Relaxed surfaces of MoN (Pm-3m)

Miller indices refer to the conventional cell with roughly a = 4.1 Å. A slab's termination, or an adsorbate's site, needn't be the most stable one. Unless it was free, the lattice is the bulk crystal's, which may come from another functional.

A (100) slab (12 Mo and 12 N atoms), relaxed in r2SCAN with the first 12 atoms held:
24
Lattice="4.094 0 0 0 4.094 0 0 0 28.9091" pbc="T T F"
N 2.047 0 11.384
N 0 2.047 11.384
Mo 2.047 2.047 11.384
N 0 0 13.431
Mo 2.047 0 13.431
Mo 0 2.047 13.431
N 2.047 0 15.478
N 0 2.047 15.478
Mo 2.047 2.047 15.478
N 0 0 17.525
Mo 2.047 0 17.525
Mo 0 2.047 17.525
N 2.047 0 7.278
N 0 2.047 7.278
Mo 2.047 2.047 7.353
Mo 2.047 0 9.219
Mo 0 2.047 9.219
N 0 0 9.346
N 2.047 0 19.65
N 0 2.047 19.65
Mo 2.047 2.047 19.692
Mo 2.047 0 21.541
Mo 0 2.047 21.541
N 0 0 22.014

A (110) slab (15 Mo and 15 N atoms), relaxed in r2SCAN:
30
Lattice="4.094 0 0 0 5.7898 0 0 0 29.0546" pbc="T T F"
N 0 4.733 7.183
Mo 2.047 4.326 7.555
N 2.047 2.9 8.615
Mo 0 5.643 8.913
N 0 1.5 10.063
Mo 2.047 1.468 10.117
N 0 4.285 10.231
Mo 2.047 4.409 10.226
N 2.047 5.775 11.621
Mo 0 2.826 11.688
Mo 2.047 1.427 13.032
N 0 1.388 13.079
N 0 4.292 13.068
Mo 2.047 4.285 13.109
N 2.047 2.844 14.527
Mo 0 5.74 14.527
Mo 2.047 4.285 15.945
N 0 1.388 15.976
Mo 2.047 1.427 16.022
N 0 4.292 15.986
Mo 0 2.826 17.367
N 2.047 5.775 17.433
N 0 4.285 18.824
Mo 2.047 4.409 18.829
Mo 2.047 1.468 18.937
N 0 1.5 18.992
Mo 0 5.643 20.142
N 2.047 2.9 20.44
Mo 2.047 4.326 21.499
N 0 4.733 21.871

A (310) slab (48 Mo and 48 N atoms), relaxed in r2SCAN:
96
Lattice="8.188 0 0 0 12.9464 0 0 0 24.9372" pbc="T T F"
N 2.055 12.809 7.221
N 0.029 4.292 7.592
Mo 8.171 6.236 7.615
N 4.112 4.247 7.655
N 4.148 10.917 7.825
N 8.157 10.931 7.84
Mo 2.037 10.92 7.924
Mo 6.168 10.613 8.043
Mo 2.156 4.52 8.103
Mo 6.058 4.512 8.088
N 6.196 8.909 8.543
N 2.036 9.005 8.498
Mo 8.159 2.649 8.734
Mo 2.047 0.563 8.825
Mo 4.139 2.578 8.8
N 4.188 0.62 8.97
N 8.126 0.667 8.951
Mo 2.162 7.25 9.127
N 8.173 7.005 9.23
N 4.078 7.122 9.185
Mo 5.887 7.095 9.218
Mo 6.169 0.706 9.426
Mo 4.152 11.566 9.617
Mo 8.174 11.562 9.684
N 2.095 5.147 9.843
N 6.103 5.141 9.882
Mo 2.039 3.079 10.522
Mo 6.162 3.215 10.513
N 0.007 3.252 10.527
N 0.006 9.699 10.504
Mo 2.066 9.723 10.466
N 4.092 9.711 10.528
N 4.097 3.209 10.578
Mo 6.126 9.706 10.627
N 2.052 1.283 11.153
N 6.138 1.304 11.221
Mo 0.02 7.785 11.215
Mo 4.069 7.798 11.351
Mo 2.03 5.811 11.706
N 4.08 5.815 11.818
N 8.182 5.814 11.779
Mo 6.138 5.869 11.807
Mo 6.086 12.244 11.817
Mo 2.082 12.336 11.76
N 4.09 12.318 11.785
N 8.182 12.305 11.755
N 2.042 10.366 12.45
Mo 0.004 3.874 12.473
Mo 4.098 3.894 12.464
N 6.136 10.349 12.488
Mo 2.044 1.898 13.13
N 8.174 1.953 13.119
Mo 1.992 8.47 13.121
N 4.088 1.954 13.158
Mo 6.124 1.957 13.231
N 4.088 8.41 13.182
Mo 6.176 8.378 13.177
N 8.184 8.396 13.152
Mo 8.163 12.916 13.586
N 2.044 6.464 13.716
Mo 4.114 12.929 13.722
N 6.146 6.485 13.784
Mo 2.032 11.008 14.311
N 4.101 4.515 14.41
N 0.003 4.559 14.359
Mo 2.068 4.553 14.424
Mo 6.133 4.689 14.415
N 4.1 11.016 14.433
N 8.186 11.003 14.41
Mo 6.16 10.991 14.471
N 2.009 2.627 15.056
N 6.189 2.621 15.094
Mo 0.058 9.148 15.32
Mo 4.08 9.153 15.253
Mo 2.075 7.062 15.511
Mo 1.793 0.673 15.719
N 4.079 0.763 15.707
Mo 6.257 0.518 15.81
N 8.172 0.646 15.752
N 0.094 7.148 15.968
N 4.032 7.101 15.986
Mo 0.045 5.19 16.137
Mo 6.141 7.205 16.112
Mo 4.065 5.119 16.204
N 6.13 11.709 16.439
N 2.102 11.806 16.394
Mo 6.25 3.248 16.834
Mo 1.964 3.256 16.849
Mo 2.074 10.102 16.894
Mo 6.131 9.794 17.013
N 0.054 9.797 17.112
N 4.063 9.783 17.098
Mo 4.077 1.532 17.322
N 0.018 3.521 17.282
N 4.123 3.476 17.345
N 6.149 7.905 17.716

A (111) slab (30 Mo and 30 N atoms), relaxed in r2SCAN:
60
Lattice="5.7898 0 0 0 10.0283 0 0 0 26.3984" pbc="T T F"
N 1.168 0.846 7.332
N 5.545 8.498 7.28
N 2.876 5.018 7.65
Mo 1.171 9.147 8.175
Mo 0.176 1.789 8.503
Mo 2.796 6.749 8.64
Mo 4.204 9.021 8.579
Mo 4.352 4.143 8.657
Mo 1.391 4.184 8.668
N 2.831 0.029 9.544
N 4.25 2.467 9.534
N 5.751 5.097 9.587
N 1.341 7.519 9.586
N 1.477 2.531 9.682
N 4.272 7.479 9.673
Mo 1.472 0.757 10.756
Mo 4.356 0.816 10.764
Mo 0.006 8.412 10.798
Mo 2.874 3.407 10.892
Mo 4.273 5.795 10.887
Mo 1.494 5.877 10.908
N 5.756 1.66 11.976
N 1.425 4.18 12.016
N 4.331 4.158 12.033
N 2.871 6.703 12.031
N 1.425 9.194 11.994
N 4.321 9.216 12
Mo 2.896 0 13.199
Mo 1.378 2.446 13.162
Mo 4.349 2.449 13.206
Mo 5.777 5.014 13.199
Mo 1.378 7.582 13.236
Mo 4.349 7.579 13.192
N 1.425 0.835 14.404
N 4.321 0.812 14.398
N 2.871 3.325 14.368
N 1.425 5.848 14.382
N 4.331 5.87 14.365
N 5.756 8.368 14.422
Mo 1.494 4.151 15.491
Mo 4.273 4.234 15.511
Mo 2.874 6.621 15.506
Mo 0.006 1.617 15.6
Mo 4.356 9.212 15.635
Mo 1.472 9.271 15.643
N 4.272 2.549 16.725
N 1.477 7.497 16.716
N 1.341 2.509 16.813
N 5.751 4.931 16.812
N 4.25 7.562 16.864
N 2.831 10 16.855
Mo 1.391 5.844 17.731
Mo 4.352 5.885 17.742
Mo 4.204 1.008 17.82
Mo 2.796 3.279 17.758
Mo 0.176 8.239 17.896
Mo 1.171 0.881 18.223
N 2.876 5.01 18.748
N 5.545 1.53 19.119
N 1.168 9.182 19.066
